Relaxed structures from a DFT study of the etch step (*Si)2(*SiH)Si(NH2) + HCl(g) → (*Si)2SiCl(NH2) + *SiH2 (HCl breaking the Si-Si dimer bond) on Si(100)-(2×1), with one NH2 and one H on each dimer, and every NH2 on the same side of the row

They can include metastable forms, forms that only their symmetry keeps from distorting, and reference structures, such as a clean host or a free molecule. Many lattices were held, and may come from another functional. Learned potentials proposed many of the starting structures, and made any amorphous part.

A slab (1 Cl, 29 H, 4 N and 56 Si atoms), relaxed in r2SCAN+rVV10 with the first 32 atoms held:
90
Lattice="10.8715 0 0 0 10.8715 0 0 0 25" pbc="T T F"
H 0.806 0.806 6.005
H 6.239 0.804 6
H 1.912 1.912 6.005
H 7.35 1.914 6
H 3.524 3.524 6.005
H 8.957 3.522 6
H 4.63 4.63 6.005
H 10.068 4.632 6
H 0.804 6.239 6
H 6.242 6.242 6.005
H 7.348 7.348 6.005
H 1.914 7.35 6
H 3.522 8.957 6
H 8.959 8.959 6.005
H 4.632 10.068 6
H 10.066 10.066 6.005
Si 0 0 6.928
Si 5.436 0 6.928
Si 2.718 2.718 6.928
Si 8.154 2.718 6.928
Si 0 5.436 6.928
Si 5.436 5.436 6.928
Si 2.718 8.154 6.928
Si 8.154 8.154 6.928
Si 4.077 1.359 8.287
Si 9.513 1.359 8.287
Si 1.359 4.077 8.287
Si 6.795 4.077 8.287
Si 4.077 6.795 8.287
Si 9.513 6.795 8.287
Si 1.359 9.513 8.287
Si 6.795 9.513 8.287
Si 8.132 0.023 9.641
Si 5.459 2.697 9.642
Si 10.847 2.741 9.642
Si 8.172 5.415 9.643
Si 2.695 5.459 9.642
Si 0.024 8.132 9.642
Si 5.412 8.176 9.643
Si 2.741 10.846 9.64
Si 1.359 1.355 10.912
Si 4.081 4.082 10.918
Si 6.791 6.795 10.922
Si 9.513 9.514 10.916
Si 6.795 1.361 11.077
Si 9.508 4.077 11.079
Si 1.363 6.798 11.079
Si 4.073 9.509 11.081
Si 2.727 2.709 12.221
Si 5.428 5.443 12.249
Si 8.159 8.151 12.23
Si 0.007 10.866 12.234
Si 8.155 2.713 12.481
Si 0.002 5.436 12.468
Si 2.727 8.142 12.489
Si 5.445 10.862 12.47
Si 9.596 1.286 13.721
Si 4 1.412 13.71
Si 1.431 3.991 13.693
Si 6.728 4.155 13.725
Si 9.446 6.867 13.718
Si 6.882 9.443 13.717
Si 1.291 9.578 13.722
Si 4.156 6.724 13.76
Si 2.198 0.513 14.924
Si 4.91 3.229 14.902
Si 7.659 5.943 14.939
Si 10.36 8.664 14.934
Si 0.488 2.24 14.956
Si 3.18 4.922 14.964
Si 5.973 7.667 14.974
Si 8.664 10.388 14.963
H 2.59 0.14 16.321
H 5.292 2.824 16.309
H 8.043 5.57 16.335
H 10.736 8.283 16.332
N 10.868 2.795 16.519
N 8.343 0.035 16.595
N 2.598 5.164 16.592
N 5.741 8.162 16.629
H 7.889 0.935 16.692
H 1.773 5.748 16.68
H 5.064 8.895 16.805
H 0.683 3.335 17.034
H 10.404 2.13 17.127
H 7.871 10.233 17.189
H 3.268 5.423 17.307
H 5.627 7.423 17.314
H 5.483 4.066 17.469
Cl 5.582 4.88 18.476

A slab (1 Cl, 29 H, 4 N and 56 Si atoms), relaxed in r2SCAN+rVV10 with the first 32 atoms held:
90
Lattice="10.8715 0 0 0 10.8715 0 0 0 25" pbc="T T F"
H 0.806 0.806 6.005
H 6.239 0.804 6
H 1.912 1.912 6.005
H 7.35 1.914 6
H 3.524 3.524 6.005
H 8.957 3.522 6
H 4.63 4.63 6.005
H 10.068 4.632 6
H 0.804 6.239 6
H 6.242 6.242 6.005
H 7.348 7.348 6.005
H 1.914 7.35 6
H 3.522 8.957 6
H 8.959 8.959 6.005
H 4.632 10.068 6
H 10.066 10.066 6.005
Si 0 0 6.928
Si 5.436 0 6.928
Si 2.718 2.718 6.928
Si 8.154 2.718 6.928
Si 0 5.436 6.928
Si 5.436 5.436 6.928
Si 2.718 8.154 6.928
Si 8.154 8.154 6.928
Si 4.077 1.359 8.287
Si 9.513 1.359 8.287
Si 1.359 4.077 8.287
Si 6.795 4.077 8.287
Si 4.077 6.795 8.287
Si 9.513 6.795 8.287
Si 1.359 9.513 8.287
Si 6.795 9.513 8.287
Si 8.13 0.023 9.642
Si 5.455 2.696 9.643
Si 10.849 2.741 9.642
Si 8.179 5.413 9.641
Si 2.694 5.457 9.644
Si 0.023 8.128 9.641
Si 5.413 8.177 9.641
Si 2.74 10.853 9.642
Si 1.362 1.365 10.921
Si 4.072 4.074 10.922
Si 6.799 6.797 10.914
Si 9.512 9.509 10.913
Si 6.793 1.361 11.079
Si 9.515 4.078 11.08
Si 1.356 6.789 11.081
Si 4.076 9.514 11.076
Si 5.443 5.433 12.225
Si 8.161 8.148 12.235
Si 0.006 10.863 12.223
Si 2.711 2.724 12.254
Si 8.16 2.714 12.474
Si 0.008 5.422 12.488
Si 2.723 8.147 12.469
Si 5.439 10.868 12.478
Si 9.591 1.276 13.707
Si 4.002 1.423 13.728
Si 6.734 4.154 13.717
Si 4.17 6.73 13.706
Si 9.447 6.862 13.722
Si 6.877 9.441 13.719
Si 1.286 9.573 13.709
Si 1.432 4.001 13.764
Si 2.207 0.489 14.931
Si 4.924 3.238 14.91
Si 7.644 5.949 14.936
Si 10.357 8.668 14.923
Si 0.488 2.182 14.974
Si 3.239 4.971 14.965
Si 5.948 7.671 14.964
Si 8.642 10.393 14.958
H 2.582 0.091 16.324
H 5.33 2.866 16.315
H 8.017 5.564 16.334
H 10.746 8.291 16.32
N 8.131 0.074 16.517
N 10.841 2.409 16.626
N 3.002 5.533 16.596
N 5.636 8.183 16.599
H 2.481 6.396 16.703
H 5.129 9.055 16.701
H 10.118 3.1 16.787
H 8.81 0.619 17.038
H 7.671 10.274 17.119
H 5.218 7.487 17.208
H 0.703 2.521 17.316
H 2.704 4.868 17.3
H 4.093 2.642 17.469
Cl 3.213 2.517 18.417

A slab (1 Cl, 29 H, 4 N and 56 Si atoms), relaxed in r2SCAN+rVV10 with the first 32 atoms held:
90
Lattice="10.8715 0 0 0 10.8715 0 0 0 25" pbc="T T F"
H 0.806 0.806 6.005
H 6.239 0.804 6
H 1.912 1.912 6.005
H 7.35 1.914 6
H 3.524 3.524 6.005
H 8.957 3.522 6
H 4.63 4.63 6.005
H 10.068 4.632 6
H 0.804 6.239 6
H 6.242 6.242 6.005
H 7.348 7.348 6.005
H 1.914 7.35 6
H 3.522 8.957 6
H 8.959 8.959 6.005
H 4.632 10.068 6
H 10.066 10.066 6.005
Si 0 0 6.928
Si 5.436 0 6.928
Si 2.718 2.718 6.928
Si 8.154 2.718 6.928
Si 0 5.436 6.928
Si 5.436 5.436 6.928
Si 2.718 8.154 6.928
Si 8.154 8.154 6.928
Si 4.077 1.359 8.287
Si 9.513 1.359 8.287
Si 1.359 4.077 8.287
Si 6.795 4.077 8.287
Si 4.077 6.795 8.287
Si 9.513 6.795 8.287
Si 1.359 9.513 8.287
Si 6.795 9.513 8.287
Si 8.13 0.023 9.641
Si 5.454 2.696 9.642
Si 10.849 2.742 9.643
Si 8.179 5.414 9.641
Si 2.694 5.458 9.643
Si 0.022 8.128 9.641
Si 5.413 8.178 9.642
Si 2.741 10.853 9.642
Si 1.362 1.364 10.92
Si 4.07 4.074 10.922
Si 6.8 6.798 10.913
Si 9.509 9.507 10.913
Si 6.794 1.361 11.075
Si 9.517 4.082 11.082
Si 1.355 6.79 11.081
Si 4.075 9.514 11.078
Si 5.444 5.432 12.221
Si 8.156 8.152 12.239
Si 0.008 10.858 12.219
Si 2.71 2.725 12.255
Si 8.159 2.715 12.47
Si 0.007 5.43 12.494
Si 2.719 8.146 12.469
Si 5.444 10.867 12.474
Si 9.599 1.28 13.694
Si 4.004 1.418 13.72
Si 6.739 4.159 13.714
Si 4.173 6.732 13.7
Si 9.439 6.866 13.73
Si 6.88 9.448 13.727
Si 1.291 9.58 13.712
Si 1.435 4.009 13.767
Si 2.202 0.505 14.925
Si 4.928 3.236 14.898
Si 7.64 5.951 14.946
Si 10.364 8.666 14.934
Si 0.472 2.216 14.967
Si 3.247 4.976 14.966
Si 5.945 7.673 14.962
Si 8.675 10.393 14.957
H 2.585 0.099 16.314
H 5.336 2.859 16.304
H 8.006 5.568 16.343
H 10.744 8.297 16.335
N 10.725 2.64 16.529
N 8.385 0.062 16.594
N 3.025 5.538 16.6
N 5.609 8.165 16.598
H 7.794 0.881 16.685
H 2.484 6.386 16.715
H 5.131 9.051 16.712
H 10.166 1.921 16.978
H 0.495 3.044 17.2
H 5.159 7.469 17.183
H 8.06 10.226 17.244
H 2.767 4.869 17.316
H 4.066 2.658 17.469
Cl 3.18 2.544 18.41

A slab (1 Cl, 29 H, 4 N and 56 Si atoms), relaxed in r2SCAN+rVV10 with the first 32 atoms held:
90
Lattice="10.8715 0 0 0 10.8715 0 0 0 25" pbc="T T F"
H 0.806 0.806 6.005
H 6.239 0.804 6
H 1.912 1.912 6.005
H 7.35 1.914 6
H 3.524 3.524 6.005
H 8.957 3.522 6
H 4.63 4.63 6.005
H 10.068 4.632 6
H 0.804 6.239 6
H 6.242 6.242 6.005
H 7.348 7.348 6.005
H 1.914 7.35 6
H 3.522 8.957 6
H 8.959 8.959 6.005
H 4.632 10.068 6
H 10.066 10.066 6.005
Si 0 0 6.928
Si 5.436 0 6.928
Si 2.718 2.718 6.928
Si 8.154 2.718 6.928
Si 0 5.436 6.928
Si 5.436 5.436 6.928
Si 2.718 8.154 6.928
Si 8.154 8.154 6.928
Si 4.077 1.359 8.287
Si 9.513 1.359 8.287
Si 1.359 4.077 8.287
Si 6.795 4.077 8.287
Si 4.077 6.795 8.287
Si 9.513 6.795 8.287
Si 1.359 9.513 8.287
Si 6.795 9.513 8.287
Si 8.13 0.022 9.642
Si 5.455 2.693 9.641
Si 10.85 2.741 9.642
Si 8.179 5.415 9.642
Si 2.695 5.458 9.642
Si 0.019 8.13 9.641
Si 5.414 8.178 9.642
Si 2.744 10.85 9.642
Si 1.364 1.361 10.917
Si 4.071 4.072 10.917
Si 6.8 6.8 10.917
Si 9.506 9.508 10.919
Si 6.792 1.357 11.077
Si 9.516 4.079 11.079
Si 1.357 6.794 11.076
Si 4.081 9.516 11.081
Si 2.716 2.719 12.248
Si 5.447 5.424 12.217
Si 0.014 10.856 12.22
Si 8.15 8.157 12.251
Si 8.158 2.71 12.467
Si 0.009 5.432 12.482
Si 2.722 8.15 12.468
Si 5.448 10.865 12.488
Si 9.597 1.276 13.689
Si 4 1.418 13.725
Si 1.434 4.006 13.748
Si 6.741 4.153 13.712
Si 4.16 6.714 13.688
Si 9.443 6.86 13.721
Si 1.303 9.585 13.72
Si 6.873 9.442 13.76
Si 2.198 0.517 14.939
Si 4.934 3.229 14.904
Si 7.642 5.953 14.93
Si 10.378 8.655 14.924
Si 0.466 2.225 14.953
Si 3.245 4.952 14.958
Si 5.903 7.654 14.958
Si 8.695 10.382 14.964
H 2.572 0.137 16.337
H 5.31 2.86 16.316
H 8.018 5.565 16.325
H 10.744 8.289 16.331
N 10.712 2.693 16.498
N 5.279 8.096 16.514
N 8.47 0.023 16.622
N 3.002 5.464 16.607
H 7.738 0.699 16.805
H 2.266 6.133 16.801
H 10.157 1.996 16.985
H 4.717 7.386 16.974
H 0.422 3.209 17.143
H 5.894 8.54 17.182
H 8.451 10.176 17.334
H 3.06 4.785 17.353
H 5.816 4.327 17.567
Cl 5.841 4.814 18.758

A slab (1 Cl, 29 H, 4 N and 56 Si atoms), relaxed in r2SCAN+rVV10 with the first 32 atoms held:
90
Lattice="10.8715 0 0 0 10.8715 0 0 0 25" pbc="T T F"
H 0.806 0.806 6.005
H 6.239 0.804 6
H 1.912 1.912 6.005
H 7.35 1.914 6
H 3.524 3.524 6.005
H 8.957 3.522 6
H 4.63 4.63 6.005
H 10.068 4.632 6
H 0.804 6.239 6
H 6.242 6.242 6.005
H 7.348 7.348 6.005
H 1.914 7.35 6
H 3.522 8.957 6
H 8.959 8.959 6.005
H 4.632 10.068 6
H 10.066 10.066 6.005
Si 0 0 6.928
Si 5.436 0 6.928
Si 2.718 2.718 6.928
Si 8.154 2.718 6.928
Si 0 5.436 6.928
Si 5.436 5.436 6.928
Si 2.718 8.154 6.928
Si 8.154 8.154 6.928
Si 4.077 1.359 8.287
Si 9.513 1.359 8.287
Si 1.359 4.077 8.287
Si 6.795 4.077 8.287
Si 4.077 6.795 8.287
Si 9.513 6.795 8.287
Si 1.359 9.513 8.287
Si 6.795 9.513 8.287
Si 8.132 0.023 9.641
Si 5.458 2.698 9.642
Si 10.848 2.741 9.643
Si 8.172 5.415 9.643
Si 2.696 5.459 9.642
Si 0.024 8.131 9.641
Si 5.412 8.176 9.644
Si 2.742 10.845 9.64
Si 1.359 1.354 10.912
Si 4.08 4.082 10.92
Si 6.791 6.794 10.923
Si 9.513 9.512 10.915
Si 6.795 1.36 11.077
Si 9.508 4.077 11.078
Si 1.364 6.797 11.079
Si 4.074 9.509 11.082
Si 2.726 2.708 12.224
Si 8.159 8.151 12.231
Si 0.008 10.863 12.232
Si 5.429 5.442 12.25
Si 8.155 2.713 12.48
Si 0.003 5.435 12.468
Si 2.729 8.141 12.488
Si 5.446 10.862 12.473
Si 9.596 1.283 13.716
Si 4.003 1.413 13.713
Si 1.43 3.991 13.697
Si 6.73 4.154 13.726
Si 9.447 6.866 13.717
Si 6.884 9.442 13.72
Si 1.293 9.578 13.72
Si 4.158 6.725 13.761
Si 2.199 0.512 14.925
Si 4.912 3.231 14.904
Si 7.662 5.941 14.94
Si 10.364 8.662 14.933
Si 0.486 2.237 14.956
Si 3.181 4.923 14.963
Si 5.975 7.665 14.977
Si 8.669 10.385 14.962
H 2.587 0.137 16.322
H 5.289 2.829 16.313
H 8.049 5.569 16.334
H 10.74 8.282 16.331
N 10.845 2.777 16.518
N 8.354 0.03 16.598
N 2.6 5.16 16.59
N 5.744 8.161 16.632
H 7.856 0.907 16.694
H 1.763 5.724 16.682
H 5.083 8.909 16.806
H 10.364 2.107 17.105
H 0.649 3.308 17.055
H 7.917 10.21 17.198
H 3.267 5.434 17.303
H 5.61 7.423 17.314
H 5.492 4.063 17.483
Cl 5.597 4.93 18.444

A slab (1 Cl, 29 H, 4 N and 56 Si atoms), relaxed in r2SCAN+rVV10 with the first 32 atoms held:
90
Lattice="10.8715 0 0 0 10.8715 0 0 0 25" pbc="T T F"
H 0.806 0.806 6.005
H 6.239 0.804 6
H 1.912 1.912 6.005
H 7.35 1.914 6
H 3.524 3.524 6.005
H 8.957 3.522 6
H 4.63 4.63 6.005
H 10.068 4.632 6
H 0.804 6.239 6
H 6.242 6.242 6.005
H 7.348 7.348 6.005
H 1.914 7.35 6
H 3.522 8.957 6
H 8.959 8.959 6.005
H 4.632 10.068 6
H 10.066 10.066 6.005
Si 0 0 6.928
Si 5.436 0 6.928
Si 2.718 2.718 6.928
Si 8.154 2.718 6.928
Si 0 5.436 6.928
Si 5.436 5.436 6.928
Si 2.718 8.154 6.928
Si 8.154 8.154 6.928
Si 4.077 1.359 8.287
Si 9.513 1.359 8.287
Si 1.359 4.077 8.287
Si 6.795 4.077 8.287
Si 4.077 6.795 8.287
Si 9.513 6.795 8.287
Si 1.359 9.513 8.287
Si 6.795 9.513 8.287
Si 8.129 0.025 9.643
Si 0.001 2.734 9.642
Si 5.457 2.696 9.645
Si 8.16 5.423 9.64
Si 2.692 5.461 9.647
Si 0.02 8.131 9.641
Si 5.421 8.151 9.642
Si 2.735 10.864 9.636
Si 4.074 4.079 10.925
Si 9.508 9.511 10.916
Si 1.393 1.382 10.955
Si 9.524 4.089 11.029
Si 6.771 6.764 10.965
Si 4.069 9.501 11.027
Si 6.792 1.361 11.082
Si 1.355 6.798 11.083
Si 0.012 0.002 12.221
Si 8.143 8.151 12.238
Si 2.765 2.748 12.306
Si 5.399 5.391 12.311
Si 8.191 2.748 12.425
Si 5.414 10.827 12.429
Si 10.845 5.437 12.459
Si 2.72 8.18 12.452
Si 9.592 1.301 13.676
Si 4.03 1.367 13.733
Si 1.381 4.008 13.729
Si 6.779 4.126 13.741
Si 4.148 6.788 13.73
Si 9.431 6.876 13.726
Si 6.865 9.454 13.712
Si 1.283 9.592 13.717
Si 2.197 0.51 14.939
H 6.811 1.34 14.857
Si 10.335 8.696 14.913
Si 8.665 10.409 14.927
Si 0.462 2.218 14.968
Si 5.754 2.394 14.953
Si 2.651 5.511 15
Si 7.65 5.947 14.956
Si 5.965 7.681 14.981
N 1.534 6.57 15.754
H 0.713 6.184 16.203
H 2.559 0.123 16.341
H 1.868 7.372 16.272
H 5.572 2.562 16.416
H 8.027 5.592 16.359
H 10.604 8.431 16.36
N 10.745 2.682 16.531
Cl 3.71 4.507 16.526
N 8.447 0.01 16.598
N 5.686 8.168 16.626
H 7.72 0.697 16.766
H 5.217 9.05 16.79
H 10.134 2.006 16.979
H 0.542 3.044 17.2
H 8.321 10.114 17.248
H 5.352 7.47 17.278

A slab (1 Cl, 29 H, 4 N and 56 Si atoms), relaxed in r2SCAN+rVV10 with the first 32 atoms held:
90
Lattice="10.8715 0 0 0 10.8715 0 0 0 25" pbc="T T F"
H 0.806 0.806 6.005
H 6.239 0.804 6
H 1.912 1.912 6.005
H 7.35 1.914 6
H 3.524 3.524 6.005
H 8.957 3.522 6
H 4.63 4.63 6.005
H 10.068 4.632 6
H 0.804 6.239 6
H 6.242 6.242 6.005
H 7.348 7.348 6.005
H 1.914 7.35 6
H 3.522 8.957 6
H 8.959 8.959 6.005
H 4.632 10.068 6
H 10.066 10.066 6.005
Si 0 0 6.928
Si 5.436 0 6.928
Si 2.718 2.718 6.928
Si 8.154 2.718 6.928
Si 0 5.436 6.928
Si 5.436 5.436 6.928
Si 2.718 8.154 6.928
Si 8.154 8.154 6.928
Si 4.077 1.359 8.287
Si 9.513 1.359 8.287
Si 1.359 4.077 8.287
Si 6.795 4.077 8.287
Si 4.077 6.795 8.287
Si 9.513 6.795 8.287
Si 1.359 9.513 8.287
Si 6.795 9.513 8.287
Si 8.128 0.026 9.645
Si 0 2.733 9.64
Si 5.459 2.696 9.645
Si 8.16 5.42 9.639
Si 2.692 5.462 9.647
Si 0.02 8.134 9.642
Si 5.423 8.151 9.64
Si 2.733 10.863 9.638
Si 4.077 4.079 10.922
Si 9.511 9.516 10.919
Si 1.387 1.38 10.957
Si 9.522 4.083 11.026
Si 6.769 6.76 10.962
Si 4.074 9.501 11.025
Si 6.794 1.366 11.087
Si 1.354 6.8 11.083
Si 0.005 0.009 12.236
Si 8.147 8.144 12.228
Si 2.769 2.744 12.297
Si 5.398 5.391 12.313
Si 8.192 2.751 12.438
Si 10.843 5.43 12.449
Si 2.725 8.181 12.448
Si 5.409 10.835 12.428
Si 9.575 1.294 13.706
Si 4.029 1.376 13.739
Si 1.384 4.003 13.708
Si 6.772 4.128 13.748
Si 4.14 6.783 13.734
Si 9.433 6.867 13.716
Si 6.861 9.445 13.693
Si 1.293 9.594 13.712
H 6.816 1.333 14.838
Si 2.193 0.517 14.944
Si 10.348 8.686 14.886
Si 8.644 10.368 14.926
Si 0.457 2.23 14.966
Si 5.765 2.383 14.96
Si 2.644 5.498 14.997
Si 7.649 5.953 14.958
Si 5.96 7.684 14.975
N 1.512 6.537 15.757
H 0.692 6.126 16.185
H 2.555 0.129 16.346
H 1.835 7.321 16.308
H 10.61 8.433 16.338
H 5.577 2.554 16.418
H 8.027 5.605 16.363
N 10.758 2.748 16.517
Cl 3.698 4.49 16.52
N 5.673 8.215 16.615
N 8.222 10.722 16.586
H 5.019 8.98 16.736
H 9.936 2.315 16.916
H 7.44 10.177 16.937
H 0.541 3.034 17.232
H 8.984 10.633 17.247
H 5.471 7.495 17.299

A slab (1 Cl, 29 H, 4 N and 56 Si atoms), relaxed in r2SCAN+rVV10 with the first 32 atoms held:
90
Lattice="10.8715 0 0 0 10.8715 0 0 0 25" pbc="T T F"
H 0.806 0.806 6.006
H 6.239 0.804 6
H 1.912 1.912 6.006
H 7.35 1.914 6
H 3.524 3.524 6.006
H 8.957 3.522 6
H 4.63 4.63 6.006
H 10.068 4.632 6
H 0.804 6.239 6
H 6.242 6.242 6.006
H 7.348 7.348 6.006
H 1.914 7.35 6
H 3.522 8.957 6
H 8.959 8.959 6.006
H 4.632 10.068 6
H 10.066 10.066 6.006
Si 0 0 6.928
Si 5.436 0 6.928
Si 2.718 2.718 6.928
Si 8.154 2.718 6.928
Si 0 5.436 6.928
Si 5.436 5.436 6.928
Si 2.718 8.154 6.928
Si 8.154 8.154 6.928
Si 4.077 1.359 8.287
Si 9.513 1.359 8.287
Si 1.359 4.077 8.287
Si 6.795 4.077 8.287
Si 4.077 6.795 8.287
Si 9.513 6.795 8.287
Si 1.359 9.513 8.287
Si 6.795 9.513 8.287
Si 8.129 0.025 9.643
Si 0.002 2.734 9.642
Si 5.457 2.696 9.647
Si 8.16 5.423 9.64
Si 2.692 5.461 9.648
Si 0.02 8.131 9.642
Si 5.421 8.152 9.642
Si 2.735 10.864 9.637
Si 4.074 4.078 10.927
Si 9.509 9.511 10.917
Si 1.393 1.382 10.957
Si 9.525 4.09 11.029
Si 6.77 6.764 10.965
Si 4.069 9.501 11.029
Si 6.793 1.361 11.083
Si 1.355 6.798 11.084
Si 0.013 0.001 12.222
Si 8.143 8.15 12.238
Si 2.765 2.748 12.31
Si 5.399 5.391 12.311
Si 8.193 2.749 12.426
Si 5.414 10.827 12.43
Si 10.846 5.436 12.461
Si 2.72 8.178 12.454
Si 9.592 1.3 13.677
Si 4.031 1.366 13.737
Si 1.381 4.008 13.732
Si 6.78 4.127 13.741
Si 4.148 6.786 13.733
Si 9.431 6.876 13.726
Si 6.865 9.452 13.713
Si 1.282 9.59 13.718
Si 2.197 0.507 14.941
H 6.813 1.341 14.853
Si 10.334 8.696 14.914
Si 8.664 10.409 14.927
Si 0.463 2.215 14.969
Si 5.756 2.395 14.954
Si 2.65 5.51 15.005
Si 7.651 5.947 14.958
Si 5.965 7.68 14.983
N 1.539 6.575 15.759
H 0.72 6.197 16.217
H 2.559 0.118 16.342
H 1.878 7.383 16.265
H 5.582 2.563 16.418
H 8.029 5.591 16.36
H 10.601 8.43 16.362
N 10.75 2.67 16.536
Cl 3.697 4.492 16.53
N 8.445 0.005 16.599
N 5.683 8.167 16.628
H 7.724 0.698 16.768
H 5.191 9.037 16.787
H 10.142 1.988 16.98
H 0.548 3.029 17.205
H 8.308 10.107 17.245
H 5.36 7.463 17.281
